Relaxed structures from a DFT study of Si on Al's site next to interstitial O in Al2O3 (R-3c)

They can include metastable forms and reference structures, such as a clean host or a free molecule. Learned potentials proposed many of the starting structures, and made any amorphous part.

A periodic cell (Al75O115Si, charge +1), relaxed in HSE06:
191
Lattice="4.7529 10.9763 -4.3267 7.1293 -9.6043 -4.3267 -11.8822 -1.372 -4.3267" pbc="T T T"
O -0.736 -1.475 -11.896
O 1.646 0.122 -11.9
O -0.921 1.381 -11.891
Al 0.002 0.009 -11.059
Al -0.03 -2.716 -10.578
Al -2.369 1.371 -10.581
Al 2.373 1.373 -10.573
O -1.68 -5.354 -9.737
O -3.849 -4.108 -9.728
O 0.907 -4.06 -9.739
O -1.666 -2.846 -9.735
O 3.109 -2.829 -9.739
O -4.032 -1.251 -9.727
O 5.479 -1.267 -9.725
O 0.728 -1.248 -9.739
O -1.454 0.004 -9.734
O 3.295 0.004 -9.729
O 5.478 1.242 -9.708
O -4.019 1.264 -9.724
O 0.726 1.267 -9.738
O -1.675 2.853 -9.703
O 3.107 2.855 -9.74
O -3.839 4.122 -9.731
O 0.917 4.112 -9.736
O -1.656 5.375 -9.734
Al -4.765 2.743 -8.995
Al -4.761 -5.485 -8.894
Al -0.036 -5.431 -8.903
Al -2.377 -1.367 -8.892
Al 2.375 -1.358 -8.889
Al 7.125 -1.386 -8.881
Al 0 2.747 -8.896
Al 4.753 2.742 -8.894
Al -2.383 6.869 -8.9
Al -4.751 -8.229 -8.409
Al -2.398 -4.106 -8.41
Al 2.351 -4.098 -8.419
Al -4.744 0.009 -8.407
Al 0.008 -0.011 -8.423
Al 4.752 -0.003 -8.399
Al 9.497 -0.001 -8.401
Al -2.385 4.136 -8.409
Al 2.375 4.109 -8.418
Al -4.75 8.258 -8.425
O -0.926 -9.616 -7.564
O -3.098 -8.338 -7.575
O -5.484 -6.751 -7.567
O -0.717 -6.747 -7.595
O -3.303 -5.488 -7.571
O 1.459 -5.503 -7.607
O 4.007 -4.254 -7.605
O -5.486 -4.227 -7.569
O -0.733 -4.226 -7.577
O -3.109 -2.627 -7.562
O 1.65 -2.628 -7.574
O 6.391 -2.64 -7.572
O -0.916 -1.38 -7.578
O 3.831 -1.377 -7.568
O 8.574 -1.373 -7.563
O -5.665 -1.344 -7.551
O -3.088 -0.104 -7.584
O 1.65 -0.111 -7.569
O 6.394 -0.115 -7.555
O -0.711 1.484 -7.586
O 4.025 1.483 -7.562
O 8.777 1.487 -7.562
O -5.486 1.586 -7.553
O 1.453 2.745 -7.57
O 6.21 2.745 -7.563
O -0.746 3.994 -7.564
O 4.024 4.001 -7.577
O 8.777 4.007 -7.562
O -5.485 4.072 -7.603
O -7.867 5.61 -7.574
O -3.114 5.62 -7.587
O 1.646 5.589 -7.573
O -0.925 6.844 -7.568
O -5.687 6.899 -7.588
O -3.106 8.124 -7.572
O -3.388 2.762 -7.483
Al -2.305 1.355 -6.761
Al 4.749 5.489 -6.754
Al -7.13 -6.855 -6.734
Al -2.374 -6.856 -6.735
Al 2.377 -6.882 -6.748
Al 4.747 -2.76 -6.737
Al -4.756 -2.746 -6.72
Al 0.007 -2.747 -6.73
Al 9.489 -2.739 -6.728
Al -7.166 1.4 -6.73
Al 2.376 1.371 -6.728
Al 7.127 1.367 -6.729
Al -0.002 5.475 -6.728
Al -4.749 5.617 -6.735
Al -2.384 9.594 -6.71
Si -4.911 2.973 -6.422
Al 0.007 -5.496 -6.256
Al 4.756 -5.503 -6.257
Al 4.741 2.741 -6.257
Al -9.516 2.763 -6.252
Al 2.364 6.855 -6.253
Al 7.123 6.873 -6.263
Al 2.38 -9.618 -6.193
Al -4.755 -5.494 -6.25
Al -7.126 -1.357 -6.245
Al -2.36 -1.394 -6.24
Al 2.39 -1.375 -6.249
Al 7.119 -1.369 -6.24
Al 0.01 2.741 -6.244
Al -2.361 6.864 -6.248
O -6.477 2.829 -5.593
O -4.089 4.284 -5.524
O 3.11 -8.124 -5.393
O 0.923 -6.864 -5.411
O 5.677 -6.866 -5.407
O -1.645 -5.609 -5.418
O 3.107 -5.61 -5.425
O 7.854 -5.596 -5.406
O -8.779 -3.997 -5.416
O -4.026 -4.023 -5.402
O 0.736 -4.018 -5.419
O 5.475 -4.011 -5.419
O -1.445 -2.761 -5.408
O 3.304 -2.753 -5.416
O -6.209 -2.739 -5.406
O -8.772 -1.47 -5.408
O -4.019 -1.526 -5.385
O 0.752 -1.507 -5.406
O 5.478 -1.481 -5.4
O -6.393 0.146 -5.392
O -1.56 0.06 -5.412
O 3.112 0.114 -5.405
O -3.561 1.011 -5.39
O -8.567 1.394 -5.402
O 0.929 1.371 -5.405
O 5.68 1.396 -5.382
O -1.663 2.603 -5.416
O 3.1 2.635 -5.409
O 0.717 4.221 -5.407
O 5.468 4.238 -5.419
O -1.475 5.467 -5.414
O 3.285 5.488 -5.42
O 0.715 6.737 -5.408
O 5.474 6.752 -5.41
O 3.101 8.337 -5.404
O 0.92 9.59 -5.381
O -4.525 1.973 -5.174
Al 4.76 -8.234 -4.561
Al -2.37 -4.13 -4.57
Al 2.383 -4.125 -4.579
Al -9.507 0.009 -4.564
Al 0.054 -0.032 -4.566
Al 4.757 0.004 -4.562
Al -2.399 4.088 -4.582
Al 2.362 4.114 -4.57
Al 4.75 8.247 -4.573
Al -4.79 -0.107 -4.482
Al 2.38 -6.864 -4.095
Al -4.743 -2.788 -4.078
Al 0.004 -2.755 -4.087
Al 4.752 -2.74 -4.089
Al 2.385 1.378 -4.086
Al -0.016 5.48 -4.084
Al 4.696 5.512 -4.122
Al -7.141 1.347 -4.049
Al -2.282 1.306 -4.016
O -0.921 -4.124 -3.252
O -3.088 2.817 -3.259
O -0.928 4.1 -3.25
O 3.807 4.128 -3.278
O 1.653 -5.38 -3.248
O 3.831 -4.117 -3.248
O -3.099 -2.872 -3.235
O 1.654 -2.86 -3.248
O -5.482 -1.305 -3.222
O -0.714 -1.271 -3.234
O 4.034 -1.251 -3.244
O -3.292 -0.026 -3.189
O 1.475 -0.004 -3.248
O -5.525 1.2 -3.165
O -0.681 1.248 -3.223
O 4.034 1.277 -3.238
O 1.652 2.857 -3.238
O 1.633 5.38 -3.246
Al -2.363 -1.394 -2.382
Al 2.386 -1.372 -2.41
Al 0.013 2.75 -2.39
Al 0.01 -0.003 -1.913
O 0.928 -1.366 -1.084
O -1.641 -0.116 -1.069
O 0.736 1.488 -1.075

A periodic cell (Al75O115Si, charge -1), relaxed in HSE06:
191
Lattice="4.7529 10.9763 -4.3267 7.1293 -9.6043 -4.3267 -11.8822 -1.372 -4.3267" pbc="T T T"
O -0.702 -1.491 -11.872
O 1.635 0.115 -11.89
O -0.906 1.377 -11.892
Al -0.007 0.01 -10.98
Al 0.021 -2.755 -10.588
Al -2.362 1.374 -10.574
Al 2.35 1.364 -10.582
O 0.874 -1.346 -9.769
O 3.278 -0.109 -9.756
O -1.45 -0.019 -9.773
O -1.67 2.905 -9.783
O -1.627 -5.342 -9.709
O -3.819 -4.091 -9.718
O 0.945 -4.127 -9.743
O -1.621 -2.839 -9.721
O 3.109 -2.789 -9.716
O -4.026 -1.253 -9.725
O 5.499 -1.269 -9.744
O 0.743 1.243 -9.662
O 5.456 1.235 -9.738
O -4.029 1.261 -9.728
O 3.099 2.835 -9.734
O -3.847 4.134 -9.734
O 0.918 4.119 -9.738
O -1.661 5.402 -9.744
Al -4.743 -5.48 -8.884
Al 0.013 -5.484 -8.881
Si 2.386 -1.421 -8.949
Al 7.149 -1.378 -8.891
Al -2.337 -1.332 -8.897
Al -4.757 2.748 -8.9
Al 4.748 2.733 -8.894
Al -0.049 2.779 -8.873
Al -2.381 6.87 -8.906
Al -4.771 -8.213 -8.504
Al 2.396 -4.167 -8.411
Al -2.367 -4.093 -8.4
Al -4.756 -0.002 -8.41
Al 4.78 -0.03 -8.424
Al 9.521 0.008 -8.392
Al -2.379 4.127 -8.418
Al 2.363 4.113 -8.412
Al -4.764 8.242 -8.422
Al 0.073 0.161 -8.072
O 1.866 -0.295 -7.795
O -0.972 1.6 -7.759
O -3.118 -8.351 -7.574
O -5.479 -6.723 -7.57
O -0.731 -6.743 -7.556
O 1.458 -5.501 -7.568
O 4.047 -4.251 -7.582
O -5.479 -4.208 -7.58
O -0.71 -4.218 -7.569
O 1.69 -2.654 -7.634
O -3.083 -2.612 -7.563
O 6.425 -2.639 -7.568
O -5.683 -1.371 -7.575
O 3.871 -1.443 -7.631
O 8.593 -1.355 -7.557
O -0.878 -1.338 -7.556
O -3.116 -0.113 -7.563
O 6.405 -0.117 -7.567
O -5.488 1.483 -7.57
O 4.025 1.453 -7.593
O 8.767 1.485 -7.565
O 6.195 2.731 -7.575
O -3.347 2.78 -7.57
O 1.453 2.758 -7.57
O -5.485 4.013 -7.579
O -0.739 4.045 -7.589
O 4.016 3.986 -7.567
O 8.755 3.999 -7.559
O -7.846 5.61 -7.566
O -3.109 5.615 -7.559
O 1.655 5.605 -7.575
O -5.654 6.842 -7.596
O -0.918 6.86 -7.572
O -3.105 8.115 -7.585
O -0.93 -9.62 -7.547
O -3.285 -5.46 -7.548
Al 2.379 1.315 -6.809
Al -4.76 5.477 -6.758
Al -2.374 9.586 -6.751
Al -7.128 -6.862 -6.746
Al -2.395 -6.865 -6.732
Al 2.382 -6.871 -6.719
Al 4.785 -2.786 -6.737
Al -4.747 -2.734 -6.733
Al 0.012 -2.747 -6.725
Al 9.517 -2.717 -6.721
Al -7.132 1.396 -6.717
Al -2.426 1.409 -6.739
Al 7.132 1.377 -6.724
Al 0.009 5.461 -6.731
Al 4.752 5.482 -6.736
O 0.655 0.815 -6.368
Al -4.761 -5.486 -6.252
Al -7.132 -1.367 -6.251
Al 2.409 -1.407 -6.264
Al -4.766 2.754 -6.253
Al -2.341 6.858 -6.27
Al 2.378 6.856 -6.251
Al 7.128 6.865 -6.258
Al 2.37 -9.621 -6.248
Al -0.005 -5.499 -6.242
Al 4.794 -5.536 -6.238
Al -2.378 -1.36 -6.24
Al 7.135 -1.362 -6.239
Al 4.728 2.739 -6.244
Al -9.502 2.791 -6.15
Al 0.063 2.633 -6.104
O 3.095 -8.136 -5.406
O 0.915 -6.871 -5.404
O -1.647 -5.608 -5.401
O 3.105 -5.609 -5.413
O 7.878 -5.551 -5.353
O -8.779 -3.995 -5.422
O -4.027 -4 -5.408
O 0.738 -4.019 -5.424
O 5.492 -4.004 -5.42
O 3.307 -2.762 -5.426
O -6.212 -2.739 -5.415
O -1.453 -2.746 -5.415
O -8.781 -1.475 -5.407
O -4.033 -1.486 -5.409
O 0.761 -1.538 -5.422
O 5.467 -1.476 -5.421
O -6.407 0.11 -5.403
O -1.679 0.12 -5.397
O 3.056 0.118 -5.436
O -3.864 1.375 -5.405
O 5.654 1.371 -5.41
O -6.39 2.642 -5.392
O -1.687 2.625 -5.423
O 3.05 2.607 -5.404
O 5.48 4.222 -5.422
O -4.018 4.255 -5.416
O 0.756 4.268 -5.403
O -1.455 5.493 -5.402
O 3.309 5.49 -5.41
O 0.733 6.759 -5.411
O 5.481 6.751 -5.416
O 3.1 8.325 -5.394
O 0.909 9.594 -5.406
O 5.638 -6.849 -5.345
O -8.549 1.391 -5.349
Al 0.07 0.102 -4.728
Al 4.761 -8.237 -4.559
Al -2.373 -4.117 -4.566
Al 2.378 -4.131 -4.572
Al -9.529 0.01 -4.572
Al -4.771 -0.009 -4.565
Al 4.725 0.006 -4.571
Al -2.359 4.102 -4.57
Al 4.752 8.239 -4.57
O 0.622 1.89 -4.497
Al 2.408 4.143 -4.514
Al 2.377 -6.872 -4.084
Al -4.749 -2.752 -4.089
Al -0.001 -2.725 -4.082
Al 4.755 -2.743 -4.094
Al -2.417 1.338 -4.067
Al -7.139 1.366 -4.066
Al 0.028 5.489 -4.09
Al 4.766 5.508 -4.094
Al 2.362 1.446 -3.995
O 1.645 -5.383 -3.252
O -0.915 -4.123 -3.254
O 3.831 -4.115 -3.258
O 1.653 -2.865 -3.251
O -5.498 -1.276 -3.253
O 4.014 -1.255 -3.261
O 1.455 -0.02 -3.258
O -3.123 2.856 -3.254
O -0.888 4.081 -3.265
O -3.104 -2.861 -3.246
O -0.738 -1.293 -3.233
O -3.348 -0.033 -3.244
O -5.497 1.252 -3.23
O 4.028 1.267 -3.237
O 3.903 4.166 -3.237
O 1.669 5.426 -3.233
O 1.868 2.984 -3.062
O -0.972 1.167 -3.035
Al 0.098 2.602 -2.735
Al -2.378 -1.379 -2.397
Al 2.362 -1.37 -2.411
Al -0.049 -0.022 -1.944
O 0.918 -1.372 -1.082
O 0.74 1.488 -1.145
O -1.666 -0.162 -1.023

A periodic cell (Al75O115Si, charge -3), relaxed in HSE06:
191
Lattice="4.7529 10.9763 -4.3267 7.1293 -9.6043 -4.3267 -11.8822 -1.372 -4.3267" pbc="T T T"
O -0.73 -1.505 -11.885
O 1.657 0.089 -11.874
O -0.928 1.339 -11.898
Al -0.006 -0.025 -11.057
Al 2.318 1.346 -10.576
Al -2.365 1.364 -10.564
Al 0.015 -2.784 -10.535
O -1.692 -5.358 -9.791
O -3.83 -4.103 -9.734
O -1.637 -2.862 -9.713
O 3.094 -2.843 -9.712
O -4.01 -1.263 -9.742
O 0.718 -1.263 -9.731
O 5.476 -1.299 -9.726
O -1.47 -0.017 -9.727
O 3.298 0.005 -9.744
O 0.676 1.241 -9.721
O 5.545 1.165 -9.691
O -4.008 1.252 -9.734
O -1.644 2.853 -9.719
O -3.823 4.117 -9.738
O 0.859 4.158 -9.731
O -1.656 5.379 -9.716
O 0.92 -4.166 -9.648
O 2.882 2.809 -9.646
Al 4.757 2.861 -9.209
Al -0.095 -5.705 -8.986
Al -4.738 -5.483 -8.891
Al -2.384 -1.381 -8.883
Al 7.127 -1.378 -8.896
Al 2.372 -1.33 -8.89
Al -4.766 2.739 -8.91
Al -0.013 2.753 -8.882
Al -2.387 6.863 -8.889
Al -4.766 -8.263 -8.427
Al -2.348 -4.131 -8.405
Al -4.768 0.005 -8.425
Al -0.017 0.012 -8.409
Al 4.762 0.039 -8.401
Al 9.517 -0.012 -8.412
Al -2.397 4.118 -8.412
Al 2.373 4.107 -8.408
Al -4.756 8.235 -8.403
Al 2.415 -4.022 -8.322
O -1.221 -6.969 -7.924
O -0.901 -9.57 -7.552
O -5.491 -6.755 -7.58
O 0.872 -6.426 -7.63
O -3.343 -5.457 -7.567
O -5.492 -4.22 -7.571
O 4.176 -4.163 -7.625
O -3.097 -2.64 -7.576
O 6.435 -2.624 -7.579
O 1.615 -2.5 -7.58
O -5.658 -1.415 -7.64
O -0.937 -1.357 -7.566
O 8.604 -1.377 -7.571
O 3.837 -1.343 -7.574
O -3.117 -0.114 -7.564
O 1.641 -0.054 -7.587
O 6.419 -0.127 -7.566
O -5.472 1.48 -7.628
O -0.754 1.484 -7.559
O 4.014 1.484 -7.58
O 8.784 1.461 -7.572
O -3.298 2.749 -7.559
O 6.245 2.743 -7.57
O -5.454 4.033 -7.622
O -0.75 4.006 -7.566
O 4.038 4.024 -7.625
O -7.846 5.586 -7.561
O 1.649 5.599 -7.594
O -0.922 6.844 -7.584
O -3.105 8.115 -7.561
O -3.202 -8.415 -7.539
O -0.689 -4.267 -7.547
O 1.41 2.767 -7.55
O 8.818 3.963 -7.504
O -3.112 5.595 -7.542
O -5.674 6.848 -7.532
Si 0.025 -7.952 -7.273
O 2.002 -4.803 -6.794
Al -2.506 -6.881 -6.723
Al -7.133 -6.849 -6.725
Al 9.503 -2.755 -6.737
Al -4.756 -2.739 -6.745
Al -0.025 -2.701 -6.698
Al 4.787 -2.706 -6.739
Al -2.4 1.376 -6.712
Al 2.381 1.403 -6.745
Al 7.134 1.374 -6.739
Al -4.764 5.463 -6.683
Al 0 5.485 -6.743
Al 4.776 5.497 -6.747
Al -2.355 9.589 -6.723
Al 2.429 -6.645 -6.635
Al -7.15 1.329 -6.629
Al 4.764 2.74 -6.36
Al 2.419 -9.62 -6.251
Al -4.791 -5.458 -6.254
Al -7.131 -1.393 -6.288
Al 7.143 -1.366 -6.25
Al 2.362 -1.335 -6.257
Al -9.518 2.72 -6.304
Al -4.783 2.733 -6.279
Al 2.383 6.861 -6.265
Al 7.14 6.896 -6.324
Al 4.859 -5.473 -6.238
Al 0.151 -5.361 -6.227
Al -2.406 -1.354 -6.239
Al -0.017 2.748 -6.242
Al -2.382 6.849 -6.245
O -8.713 1.284 -5.655
O -6.432 2.675 -5.658
O -6.369 0.018 -5.556
O -1.612 -5.626 -5.455
O 3.105 2.639 -5.46
O 3.119 -8.129 -5.401
O 5.716 -6.896 -5.413
O 7.855 -5.6 -5.418
O -8.784 -4 -5.382
O -4.016 -4.004 -5.412
O 5.524 -3.972 -5.413
O -6.211 -2.775 -5.432
O -1.497 -2.704 -5.409
O 3.304 -2.73 -5.433
O -8.772 -1.494 -5.4
O -4.043 -1.49 -5.417
O 5.479 -1.477 -5.428
O 0.714 -1.423 -5.403
O -1.667 0.123 -5.402
O 3.093 0.116 -5.42
O -3.855 1.371 -5.397
O 0.909 1.381 -5.414
O 5.682 1.367 -5.449
O -1.664 2.639 -5.395
O -4.05 4.222 -5.357
O 0.726 4.242 -5.432
O 5.48 4.228 -5.449
O -1.442 5.48 -5.424
O 3.294 5.494 -5.437
O 0.732 6.752 -5.425
O 5.48 6.757 -5.411
O 3.114 8.336 -5.404
O 0.94 9.581 -5.405
O 0.601 -3.869 -5.271
O 1.117 -6.593 -5.205
O 3.409 -5.673 -5.191
Al 2.368 -4.209 -4.891
Al 4.748 -8.244 -4.564
Al -2.347 -4.125 -4.592
Al -4.877 -0.011 -4.606
Al -0.013 0.033 -4.558
Al 4.754 0.015 -4.591
Al -9.424 0.07 -4.599
Al -2.382 4.129 -4.558
Al 2.39 4.113 -4.599
Al 4.763 8.215 -4.548
Al -4.745 -2.763 -4.102
Al 4.732 -2.753 -4.08
Al -2.427 1.366 -4.071
Al 2.387 1.382 -4.098
Al 0.005 5.484 -4.101
Al 4.758 5.466 -4.1
Al 2.437 -6.843 -3.982
Al 0.022 -2.702 -4.014
O 4.018 -1.264 -3.255
O 4.035 1.233 -3.313
O 1.595 2.865 -3.336
O 3.799 4.113 -3.316
O 1.635 5.387 -3.269
O 1.689 -5.322 -3.212
O -0.934 -4.103 -3.234
O 3.873 -4.083 -3.202
O -3.098 -2.863 -3.247
O 1.644 -2.787 -3.198
O -5.481 -1.342 -3.249
O -0.731 -1.243 -3.224
O -3.282 -0.025 -3.233
O 1.449 0.023 -3.235
O -5.467 1.072 -3.23
O -0.751 1.258 -3.247
O -3.106 2.89 -3.229
O -0.888 4.099 -3.245
Al -2.376 -1.381 -2.4
Al 2.379 -1.35 -2.388
Al 0.024 2.716 -2.412
Al 0.005 0 -1.904
O -1.643 -0.123 -1.069
O 0.735 1.468 -1.085
O 0.913 -1.365 -1.046

A periodic cell (Al75O115Si, charge +1), relaxed in DD-r2SCAN (32.2% exact exchange):
191
Lattice="4.7188 10.8976 -4.2966 7.0782 -9.5354 -4.2966 -11.797 -1.3622 -4.2966" pbc="T T T"
O -0.731 -1.462 -11.814
O 1.634 0.122 -11.818
O -0.915 1.372 -11.809
Al 0.002 0.011 -10.982
Al -0.031 -2.695 -10.507
Al -2.353 1.362 -10.508
Al 2.356 1.365 -10.502
O -1.669 -5.315 -9.67
O -3.823 -4.078 -9.662
O 0.898 -4.029 -9.673
O -1.654 -2.824 -9.669
O 3.086 -2.806 -9.673
O 5.44 -1.258 -9.658
O -4.003 -1.242 -9.66
O 0.722 -1.239 -9.672
O -1.445 0.005 -9.667
O 3.27 0.005 -9.662
O -3.99 1.257 -9.656
O 0.721 1.259 -9.671
O 3.085 2.835 -9.673
O -3.813 4.094 -9.663
O 0.91 4.083 -9.669
O -1.644 5.338 -9.667
O 5.439 1.235 -9.642
O -1.663 2.833 -9.636
Al -4.73 2.725 -8.93
Al -4.727 -5.445 -8.832
Al -0.037 -5.39 -8.841
Al -2.361 -1.357 -8.831
Al 7.074 -1.374 -8.82
Al 2.357 -1.347 -8.828
Al 0 2.728 -8.834
Al 4.718 2.723 -8.832
Al -2.366 6.821 -8.838
Al -4.717 -8.169 -8.352
Al -2.381 -4.076 -8.354
Al 2.334 -4.067 -8.363
Al 0.007 -0.009 -8.366
Al -2.369 4.107 -8.352
Al 2.358 4.081 -8.361
Al -4.716 8.2 -8.369
Al -4.71 0.011 -8.349
Al 4.717 -0.002 -8.343
Al 9.428 0 -8.345
O 1.449 -5.463 -7.556
O 3.978 -4.221 -7.553
O -0.918 -9.545 -7.513
O -3.077 -8.276 -7.523
O -5.445 -6.702 -7.515
O -0.713 -6.698 -7.543
O -3.279 -5.447 -7.519
O -5.447 -4.195 -7.517
O -0.729 -4.194 -7.525
O -3.087 -2.608 -7.511
O 1.637 -2.609 -7.522
O 6.344 -2.621 -7.521
O -0.909 -1.37 -7.527
O 3.804 -1.366 -7.516
O 8.513 -1.362 -7.512
O -5.624 -1.334 -7.499
O -3.066 -0.103 -7.533
O 1.637 -0.109 -7.517
O 6.348 -0.112 -7.503
O -0.708 1.474 -7.534
O 3.995 1.473 -7.511
O 8.713 1.477 -7.51
O -5.444 1.575 -7.496
O 1.442 2.726 -7.518
O 6.166 2.726 -7.511
O -5.448 4.044 -7.55
O -0.742 3.967 -7.512
O 3.995 3.974 -7.525
O 8.713 3.98 -7.51
O 1.633 5.549 -7.521
O -7.811 5.57 -7.522
O -3.093 5.58 -7.535
O -0.918 6.796 -7.516
O -5.647 6.851 -7.537
O -3.085 8.067 -7.521
O -3.363 2.745 -7.431
Al -7.079 -6.805 -6.687
Al -2.358 -6.806 -6.688
Al 2.36 -6.832 -6.701
Al -4.722 -2.726 -6.674
Al 0.006 -2.726 -6.683
Al 4.712 -2.739 -6.69
Al 9.42 -2.719 -6.681
Al -2.29 1.345 -6.715
Al -7.115 1.391 -6.684
Al 2.358 1.363 -6.682
Al 7.075 1.358 -6.682
Al -0.003 5.437 -6.681
Al 4.715 5.45 -6.707
Al -4.717 5.579 -6.689
Al -2.367 9.527 -6.664
Si -4.877 2.955 -6.376
Al 2.362 -9.547 -6.153
Al -4.721 -5.453 -6.208
Al 0.007 -5.456 -6.214
Al 4.722 -5.463 -6.215
Al -2.343 -1.384 -6.198
Al 2.373 -1.364 -6.207
Al 7.068 -1.358 -6.199
Al -7.075 -1.346 -6.203
Al -9.449 2.744 -6.21
Al 0.008 2.722 -6.202
Al 4.707 2.723 -6.215
Al -2.344 6.816 -6.206
Al 2.347 6.807 -6.211
Al 7.071 6.825 -6.221
O -6.432 2.81 -5.553
O -4.061 4.257 -5.486
O 3.088 -8.065 -5.357
O 0.916 -6.814 -5.375
O 5.636 -6.816 -5.37
O -1.633 -5.567 -5.381
O 3.084 -5.568 -5.387
O 7.798 -5.554 -5.37
O -8.716 -3.967 -5.379
O -3.997 -3.994 -5.365
O 0.731 -3.989 -5.382
O 5.436 -3.982 -5.382
O -6.166 -2.718 -5.369
O -1.435 -2.741 -5.371
O 3.279 -2.732 -5.379
O -8.709 -1.457 -5.371
O 0.747 -1.494 -5.37
O 5.439 -1.469 -5.364
O -6.344 0.148 -5.357
O -1.549 0.059 -5.375
O 3.09 0.114 -5.369
O -3.544 1.001 -5.358
O -8.507 1.385 -5.366
O 0.921 1.362 -5.369
O -1.655 2.585 -5.38
O 3.078 2.618 -5.373
O 0.711 4.19 -5.37
O 5.429 4.208 -5.381
O -1.466 5.429 -5.377
O 3.26 5.45 -5.383
O 0.71 6.69 -5.371
O 5.435 6.705 -5.373
O 3.079 8.277 -5.368
O -3.989 -1.515 -5.348
O 5.638 1.387 -5.345
O 0.913 9.522 -5.345
O -4.479 1.97 -5.137
Al -2.384 4.06 -4.551
Al 4.725 -8.174 -4.53
Al -2.353 -4.1 -4.538
Al 2.365 -4.094 -4.547
Al -4.754 -0.107 -4.451
Al -9.439 0.011 -4.533
Al 0.054 -0.031 -4.534
Al 4.723 0.005 -4.531
Al 2.345 4.086 -4.539
Al 4.716 8.189 -4.542
Al 2.362 -6.814 -4.068
Al -4.709 -2.768 -4.051
Al 0.004 -2.734 -4.06
Al 4.718 -2.72 -4.063
Al 2.368 1.37 -4.059
Al -0.017 5.441 -4.058
Al 4.663 5.474 -4.095
Al -7.089 1.341 -4.024
Al -2.267 1.297 -3.993
O 3.781 4.1 -3.255
O 1.64 -5.341 -3.226
O -0.913 -4.093 -3.23
O 3.804 -4.086 -3.226
O -3.077 -2.849 -3.213
O 1.641 -2.838 -3.227
O -5.443 -1.295 -3.201
O -0.709 -1.262 -3.212
O 4.005 -1.241 -3.223
O -3.268 -0.024 -3.169
O 1.466 -0.003 -3.226
O -0.677 1.241 -3.202
O 4.005 1.27 -3.216
O -3.065 2.797 -3.236
O 1.64 2.837 -3.217
O -0.921 4.072 -3.229
O 1.621 5.343 -3.225
O -5.485 1.193 -3.146
Al -2.347 -1.383 -2.366
Al 2.369 -1.361 -2.393
Al 0.012 2.731 -2.374
Al 0.01 -0.001 -1.901
O 0.921 -1.354 -1.078
O -1.629 -0.114 -1.063
O 0.731 1.478 -1.069
